Relaxed structures: Pm-3m TiIr3(110) on F-43m ZnS(110)

1 cell of TiIr3(110) on 1 of ZnS(110), with [001] along [1-10]; the film is strained by −1.1% and −1.1% in the plane and +0.8% along its normal. The learned potential PET-MAD placed the film on the substrate, for up to three pairs of terminations. DFT then relaxed up to 6 Å on each side of the interface, with the rest of the substrate held and the rest of the film rigid, and the same atoms of each slab alone.

The interface (15 Ir, 10 S, 5 Ti and 10 Zn atoms), relaxed in r2SCAN+rVV10:
40
Lattice="3.7975 0 0 0 5.3705 0 0 0 44.8" pbc="T T F"
S 3.796 4.121 6.822
Zn 1.896 3.067 7.387
Zn 0.002 5.366 8.762
S 1.9 1.343 8.864
S 0.001 4.047 10.721
Zn 1.9 2.696 10.77
Zn 0 0 12.641
S 1.899 1.343 12.641
Zn 1.899 2.685 14.539
S 0 4.028 14.539
Zn 0 0 16.438
S 1.899 1.343 16.438
Zn 1.899 2.685 18.337
S 0 4.028 18.337
S 1.899 1.304 20.195
Zn 0 5.354 20.263
Zn 1.898 2.719 21.985
S 0 4.025 22.165
S 1.902 1.571 24.051
Zn 0 4.318 24.519
Ir 1.899 0.239 25.848
Ir 1.899 2.905 25.845
Ir 0 4.244 27.186
Ti 0 1.568 27.322
Ir 1.899 0.225 28.587
Ir 1.899 2.904 28.592
Ir 0 1.562 29.957
Ti 0 4.248 29.958
Ir 1.898 0.22 31.317
Ir 1.899 2.903 31.32
Ti 0 1.561 32.687
Ir 0 4.247 32.687
Ir 1.899 0.223 34.048
Ir 1.899 2.901 34.047
Ir 0.001 1.561 35.433
Ti 3.796 4.248 35.405
Ir 1.899 0.213 36.819
Ir 1.9 2.909 36.821
Ti 0.001 1.563 37.977
Ir 0.002 4.245 38.04

The strained slab of Pm-3m TiIr3(110) alone (15 Ir and 5 Ti atoms), relaxed in r2SCAN+rVV10:
20
Lattice="3.7975 0 0 0 5.3705 0 0 0 25.6" pbc="T T F"
Ir 1.895 0.24 6.761
Ir 1.895 2.836 6.761
Ti 3.794 1.538 8.048
Ir 3.794 4.223 8.039
Ir 1.895 0.19 9.385
Ir 1.895 2.885 9.385
Ir 3.794 1.538 10.764
Ti 3.794 4.223 10.784
Ir 1.895 0.196 12.112
Ir 1.895 2.879 12.115
Ti 3.794 1.537 13.482
Ir 3.794 4.223 13.481
Ir 1.896 0.198 14.843
Ir 1.895 2.876 14.842
Ir 3.794 1.537 16.228
Ti 3.792 4.224 16.2
Ir 1.895 0.189 17.614
Ir 1.897 2.884 17.616
Ti 3.795 1.539 18.772
Ir 3.796 4.221 18.835

The interface (15 Ir, 10 S, 5 Ti and 10 Zn atoms), relaxed in r2SCAN+rVV10:
40
Lattice="3.7975 0 0 0 5.3705 0 0 0 44.8" pbc="T T F"
S 3.796 4.121 6.792
Zn 1.896 3.067 7.357
Zn 0.002 5.366 8.732
S 1.9 1.343 8.833
Zn 1.9 2.696 10.74
S 0.001 4.047 10.69
Zn 0 0 12.61
S 1.899 1.343 12.61
Zn 1.899 2.685 14.509
S 0 4.028 14.509
Zn 0 0 16.408
S 1.899 1.343 16.408
Zn 1.899 2.685 18.307
S 0 4.028 18.307
Zn 3.797 0.002 20.219
S 1.898 1.318 20.175
Zn 1.898 2.703 22.002
S 3.796 4.028 22.113
S 1.897 1.556 24.02
Zn 3.796 4.292 24.432
Ir 1.897 3.1 25.818
Ti 1.897 0.414 26.015
Ir 3.796 1.796 27.233
Ir 3.796 4.445 27.173
Ir 1.897 0.419 28.597
Ti 1.897 3.109 28.637
Ir 3.796 1.756 29.94
Ir 3.796 4.427 29.934
Ti 1.897 0.4 31.315
Ir 1.897 3.086 31.315
Ir 3.796 1.744 32.681
Ir 3.796 4.427 32.685
Ir 1.899 0.401 34.034
Ti 1.897 3.088 34.051
Ir 0 1.74 35.406
Ir 3.795 4.432 35.404
Ti 1.901 0.406 36.77
Ir 1.899 3.089 36.788
Ir 3.796 1.711 38.031
Ir 0.002 4.467 38.029

The strained slab of Pm-3m TiIr3(110) alone (15 Ir and 5 Ti atoms), relaxed in r2SCAN+rVV10:
20
Lattice="3.7975 0 0 0 5.3705 0 0 0 25.6" pbc="T T F"
Ti 1.894 0.414 6.828
Ir 1.894 3.099 6.783
Ir 3.793 1.771 7.975
Ir 3.793 4.426 7.975
Ir 1.895 0.413 9.358
Ti 1.895 3.099 9.431
Ir 3.793 1.758 10.752
Ir 3.793 4.44 10.751
Ti 1.895 0.413 12.12
Ir 1.894 3.099 12.119
Ir 3.793 1.757 13.486
Ir 3.793 4.44 13.489
Ir 1.896 0.414 14.838
Ti 1.895 3.101 14.855
Ir 3.795 1.753 16.21
Ir 3.792 4.445 16.208
Ti 1.898 0.419 17.574
Ir 1.897 3.102 17.592
Ir 3.794 1.724 18.835
Ir 3.797 4.48 18.833
